Relaxed structures: P4/nmm AgLaOS(001) on P63/mmc MoSe2(0001)

5 cells of AgLaOS(001) on 9 of MoSe2(0001), with [110] along [1-100]; the film is strained by +4.0% and +0.0% in the plane and −2.2% along its normal. The learned potential PET-MAD placed the film on the substrate, for up to three pairs of terminations. DFT then relaxed up to 6 Å on each side of the interface, with the rest of the substrate held and the rest of the film rigid, and the same atoms of each slab alone.

The interface (20 Ag, 20 La, 36 Mo, 20 O, 20 S and 72 Se atoms), relaxed in r2SCAN+rVV10:
188
Lattice="0 5.733 0 -14.8948 -2.8665 0 0 0 56" pbc="T T F"
Se -13.235 -1.911 6.835
Se -14.89 0.955 6.835
Se -11.58 0.955 6.835
Se -8.27 0.955 6.835
Se -4.96 0.955 6.835
Se -1.65 0.955 6.835
Se -9.925 3.822 6.835
Se -6.615 3.822 6.835
Se -3.305 3.822 6.835
Mo -14.892 -0.956 8.49
Mo -11.582 -0.956 8.49
Mo -8.272 -0.956 8.49
Mo -13.237 1.91 8.49
Mo -9.927 1.91 8.49
Mo -6.617 1.91 8.49
Mo -3.307 1.91 8.49
Mo -4.962 4.777 8.49
Mo -1.652 4.777 8.49
Se -13.237 -1.913 10.139
Se -14.892 0.954 10.139
Se -11.582 0.954 10.139
Se -8.273 0.954 10.139
Se -4.963 0.954 10.139
Se -1.653 0.954 10.139
Se -9.928 3.821 10.139
Se -6.617 3.821 10.139
Se -3.308 3.82 10.139
Se -11.585 -0.955 13.424
Se -8.275 -0.956 13.424
Se -4.965 -0.956 13.424
Se -13.24 1.911 13.424
Se -9.93 1.911 13.424
Se -6.62 1.911 13.424
Se -3.31 1.911 13.424
Se 0 1.911 13.424
Se -1.655 4.777 13.424
Mo -13.24 -1.911 15.083
Mo -9.93 -1.911 15.083
Mo -11.585 0.955 15.083
Mo -8.275 0.955 15.083
Mo -4.965 0.955 15.083
Mo -1.655 0.955 15.083
Mo -6.62 3.822 15.083
Mo -3.31 3.822 15.083
Mo 0 3.822 15.083
Se -11.585 -0.955 16.742
Se -8.275 -0.956 16.742
Se -4.965 -0.956 16.742
Se -13.24 1.911 16.742
Se -9.93 1.911 16.742
Se -6.62 1.911 16.742
Se -3.31 1.911 16.742
Se 0 1.911 16.742
Se -1.655 4.777 16.742
Se -13.24 -1.911 19.987
Se -9.93 -1.911 19.987
Se -11.585 0.955 19.987
Se -8.275 0.955 19.987
Se -4.965 0.955 19.987
Se -1.655 0.955 19.987
Se -6.62 3.822 19.987
Se -3.31 3.822 19.987
Se 0 3.822 19.987
Mo -11.585 -0.955 21.646
Mo -8.275 -0.956 21.646
Mo -4.965 -0.956 21.646
Mo -13.24 1.911 21.646
Mo -9.93 1.911 21.646
Mo -6.62 1.911 21.646
Mo -3.31 1.911 21.646
Mo 0 1.911 21.646
Mo -1.655 4.777 21.646
Se -13.24 -1.911 23.305
Se -9.93 -1.911 23.305
Se -11.585 0.955 23.305
Se -8.275 0.955 23.305
Se -4.965 0.955 23.305
Se -1.655 0.955 23.305
Se -6.62 3.822 23.305
Se -3.31 3.822 23.305
Se 0 3.822 23.305
Se -13.253 1.919 26.548
Se -6.627 1.916 26.547
Se -11.601 -0.953 26.551
Se -4.974 -0.952 26.552
Se -8.286 -0.949 26.556
Se -9.951 1.917 26.558
Se -3.326 1.913 26.565
Se -0.012 1.916 26.561
Se -1.673 4.789 26.567
Mo -13.246 -1.911 28.213
Mo -9.95 -1.901 28.211
Mo -11.614 0.952 28.21
Mo -8.281 0.97 28.203
Mo -4.987 0.952 28.216
Mo -1.668 0.971 28.222
Mo -6.621 3.823 28.207
Mo -3.338 3.823 28.219
Mo -0.001 3.833 28.208
Se -8.278 -0.942 29.847
Se -1.667 4.78 29.849
Se -11.601 -0.953 29.887
Se -4.984 -0.955 29.888
Se -14.889 -0.936 29.874
Se -13.252 1.915 29.881
Se -9.954 1.911 29.852
Se -6.633 1.92 29.876
Se -3.341 1.911 29.887
Ag -13.684 -0.787 32.372
Ag -7.708 -0.822 32.4
Ag -10.515 1.96 32.414
Ag -4.583 1.991 32.396
Ag -1.65 4.861 32.42
S -12.108 0.581 33.593
S -6.128 0.561 33.586
S -0.176 0.563 33.688
S -9.12 3.444 33.732
S -3.158 3.464 33.696
La -12.101 -2.297 35.242
La -6.141 3.437 35.246
La -9.121 0.568 35.272
La -3.159 0.566 35.261
La -0.187 3.438 35.266
O -13.585 -0.864 36.43
O -7.625 -0.864 36.439
O -10.616 2.001 36.438
O -4.656 2.001 36.428
O -10.615 -0.862 36.466
O -4.656 -0.863 36.462
O -13.586 2.001 36.461
O -7.626 2 36.465
O -1.674 2.002 36.473
O -1.673 4.869 36.45
La -12.1 0.57 37.642
La -6.142 0.57 37.642
La -0.184 0.57 37.642
La -9.121 3.436 37.642
La -3.163 3.436 37.642
S -12.099 -2.303 39.157
S -9.12 0.564 39.157
S -3.162 0.563 39.157
S -6.141 3.43 39.157
S -0.183 3.43 39.157
Ag -13.588 -0.863 40.852
Ag -10.612 -0.864 40.852
Ag -7.63 -0.863 40.852
Ag -4.654 -0.864 40.852
Ag -13.591 2.002 40.852
Ag -10.609 2.004 40.852
Ag -7.633 2.002 40.852
Ag -4.651 2.004 40.852
Ag -1.675 2.002 40.852
Ag -1.672 4.87 40.852
S -12.097 0.566 42.548
S -6.14 0.566 42.548
S -0.181 0.566 42.548
S -9.118 3.433 42.548
S -3.16 3.433 42.548
La -12.102 -2.299 44.069
La -9.123 0.567 44.069
La -3.165 0.567 44.069
La -6.144 3.434 44.069
La -0.186 3.434 44.069
O -13.593 -0.867 45.258
O -10.614 -0.866 45.284
O -7.635 -0.867 45.258
O -4.656 -0.866 45.284
O -13.593 2.001 45.284
O -10.614 1.999 45.258
O -7.635 2 45.284
O -4.656 2 45.258
O -1.677 2.001 45.284
O -1.677 4.866 45.258
La -12.099 0.571 46.431
La -6.141 0.571 46.431
La -0.183 0.571 46.431
La -9.12 3.438 46.431
La -3.162 3.438 46.431
S -12.112 -2.306 48.085
S -9.133 0.561 48.085
S -3.175 0.561 48.085
S -6.154 3.427 48.085
S -0.196 3.427 48.085
Ag -10.612 -0.882 49.205
Ag -4.654 -0.882 49.205
Ag -13.591 1.984 49.205
Ag -7.633 1.984 49.205
Ag -1.675 1.984 49.205

The strained slab of P4/nmm AgLaOS(001) alone (20 Ag, 20 La, 20 O and 20 S atoms), relaxed in r2SCAN+rVV10:
80
Lattice="0 5.733 0 -14.8948 -2.8665 0 0 0 30.24" pbc="T T F"
Ag -13.588 -0.876 6.771
Ag -7.63 -0.876 6.771
Ag -10.609 1.99 6.771
Ag -4.651 1.99 6.771
Ag -1.672 4.857 6.771
S -12.103 0.562 7.895
S -6.145 0.561 7.895
S -0.187 0.561 7.895
S -9.124 3.428 7.895
S -3.166 3.428 7.895
La -12.106 -2.307 9.521
La -9.127 0.56 9.521
La -3.169 0.56 9.521
La -6.148 3.426 9.521
La -0.19 3.426 9.521
O -13.595 -0.874 10.701
O -10.616 -0.874 10.728
O -7.637 -0.874 10.701
O -4.658 -0.874 10.728
O -13.595 1.992 10.728
O -10.616 1.992 10.701
O -7.637 1.992 10.728
O -4.658 1.992 10.701
O -1.679 1.992 10.728
O -1.679 4.859 10.701
La -12.106 0.56 11.906
La -6.148 0.56 11.906
La -0.19 0.56 11.906
La -9.127 3.427 11.906
La -3.169 3.427 11.906
S -12.105 -2.312 13.421
S -9.126 0.554 13.421
S -3.168 0.554 13.421
S -6.147 3.421 13.421
S -0.189 3.42 13.421
Ag -13.593 -0.872 15.116
Ag -10.617 -0.874 15.116
Ag -7.635 -0.872 15.116
Ag -4.659 -0.874 15.116
Ag -13.596 1.993 15.116
Ag -10.614 1.994 15.116
Ag -7.638 1.993 15.116
Ag -4.656 1.994 15.116
Ag -1.68 1.993 15.116
Ag -1.677 4.861 15.116
S -12.103 0.557 16.812
S -6.145 0.557 16.812
S -0.187 0.557 16.812
S -9.124 3.423 16.812
S -3.166 3.423 16.812
La -12.107 -2.309 18.333
La -9.128 0.558 18.333
La -3.17 0.558 18.333
La -6.149 3.424 18.333
La -0.191 3.424 18.333
O -13.598 -0.876 19.522
O -10.62 -0.876 19.548
O -7.64 -0.876 19.522
O -4.662 -0.876 19.548
O -13.599 1.991 19.548
O -10.619 1.99 19.522
O -7.641 1.991 19.548
O -4.661 1.99 19.522
O -1.683 1.991 19.548
O -1.682 4.857 19.522
La -12.105 0.562 20.695
La -6.147 0.562 20.695
La -0.189 0.562 20.695
La -9.126 3.428 20.695
La -3.168 3.428 20.695
S -12.117 -2.315 22.349
S -9.138 0.551 22.349
S -3.18 0.551 22.349
S -6.159 3.418 22.349
S -0.201 3.418 22.349
Ag -10.617 -0.892 23.469
Ag -4.659 -0.892 23.469
Ag -13.596 1.975 23.469
Ag -7.638 1.975 23.469
Ag -1.68 1.975 23.469
